Relaxed structures from a DFT study of these cases:
- an inhibitor layer of butanoic acid (bound by nPrCOOH + OH* → C4H7O2* + H2O) on amorphous SiO2 with 4.1 OH per nm²
- a full inhibitor layer of butanoic acid (bound by nPrCOOH + OH* → C4H7O2* + H2O) on amorphous SiO2 with 4.1 OH per nm²

They can include metastable forms and reference structures, such as a clean host or a free molecule. Learned potentials proposed many of the starting structures, and made any amorphous part.

A slab (C8H24O62Si29), relaxed in r2SCAN+rVV10 with the first 34 atoms held:
123
Lattice="12.0481 0 0 -0.1842 12.0409 0 0 0 30" pbc="T T F"
H 6.495 8.504 6
H 1.397 2.37 6.221
H 5.891 4.253 6.189
H 11.44 11.547 6.235
O 0.269 11.591 6.618
O 0.771 2.226 6.933
O 8.161 3.645 7.092
H 10.633 4.226 7.212
Si 6.606 3.958 7.436
Si 6.571 8.685 7.449
Si 0.771 0.764 7.654
O 7.192 10.182 7.744
H 2.94 4.14 7.884
Si 9.444 3.98 8.027
O 5.941 2.668 8.148
O 7.549 7.546 8.092
O 5.076 8.57 8.086
O 2.237 0.405 8.21
O 6.488 5.182 8.481
O 9.145 0.083 8.704
O 11.695 0.874 8.784
O 9.067 5.368 8.81
O 3.884 10.753 8.875
O 9.703 2.679 8.951
Si 7.654 6.183 8.968
Si 7.948 10.878 9.001
Si 3.326 0.06 9.346
Si 10.2 1.178 9.301
Si 4.285 9.267 9.312
O 8.806 9.659 9.647
O 2.968 8.441 9.835
O 6.863 11.426 10.101
O 5.329 9.28 10.562
O 2.308 11.819 10.685
Si 3.014 4.303 9.33
O 3.012 5.898 9.47
O 4.468 1.163 9.656
Si 5.359 2.513 9.663
O 4.38 3.745 9.988
O 1.797 3.612 10.15
O 7.32 6.462 10.518
Si 2.851 7.026 10.585
O 6.532 2.602 10.786
O 10.348 1.112 10.903
Si 9.189 9.488 11.217
O 1.411 6.795 11.302
O 10.656 10.063 11.491
O 11.728 3.299 11.554
O 4.139 7.033 11.585
Si 1.299 3.332 11.668
O 9.025 7.977 11.736
Si 7.088 11.498 11.707
O 9.02 3.178 11.773
Si 10.443 2.39 11.906
Si 4.988 8.391 11.922
Si 7.587 2.432 12.006
Si 7.695 7.069 11.958
Si 2.01 0.303 12.132
O 7.965 0.858 12.064
O 8.142 10.345 12.109
O 1.966 1.938 12.201
O 0.315 11.854 12.368
O 6.427 7.937 12.518
O 1.704 4.584 12.651
O 5.836 11.336 12.713
Si 1.173 6.13 12.772
Si 11.412 10.639 12.796
O 4.007 9.25 12.876
O 8.082 5.915 13.002
O 2.757 11.622 13.248
O 0.244 9.392 13.313
O 10.731 1.848 13.396
O 11.718 6.126 13.393
O 7.023 2.774 13.48
O 1.931 7.21 13.74
O 10.334 11.273 13.867
Si 3.377 10.288 13.952
H 7.816 10.118 14.192
Si 10.226 0.734 14.434
Si 1.133 8.513 14.351
Si 5.945 11.319 14.371
Si 8.563 5.691 14.524
O 9.058 4.165 14.659
H 1.5 2.537 14.825
O 6.195 0.777 14.921
O 8.737 1.113 14.872
Si 7.313 1.942 14.873
O 2.271 9.529 14.874
O 7.172 10.389 14.855
O 4.555 10.731 14.943
Si 11.344 6.504 14.965
O 9.737 6.711 14.981
H 3.142 2.95 15.293
H 9.681 3.837 15.328
O 7.198 6.096 15.372
H 4.599 6.229 15.421
O 0.054 7.892 15.384
H 2.576 1.291 15.469
C 2.28 2.339 15.564
O 11.245 0.8 15.763
O 11.905 5.423 16.006
O 7.052 2.777 16.209
H 11.546 4.533 16.16
O 10.908 2.946 16.282
C 11.524 1.901 16.45
H 7.583 3.525 16.514
C 4.528 5.988 16.485
H 4.515 4.896 16.561
H 2.368 6.173 16.581
C 7.025 5.887 16.689
C 1.8 2.656 16.972
H 1.504 3.705 17.044
H 5.85 7.601 17.049
H 3.238 7.66 16.968
C 3.254 6.573 17.075
C 5.776 6.521 17.207
O 7.801 5.211 17.333
C 0.619 1.767 17.407
H 0.922 0.721 17.457
H 2.609 2.503 17.69
H 3.174 6.343 18.141
H 5.721 6.33 18.278
H 0.263 2.084 18.39
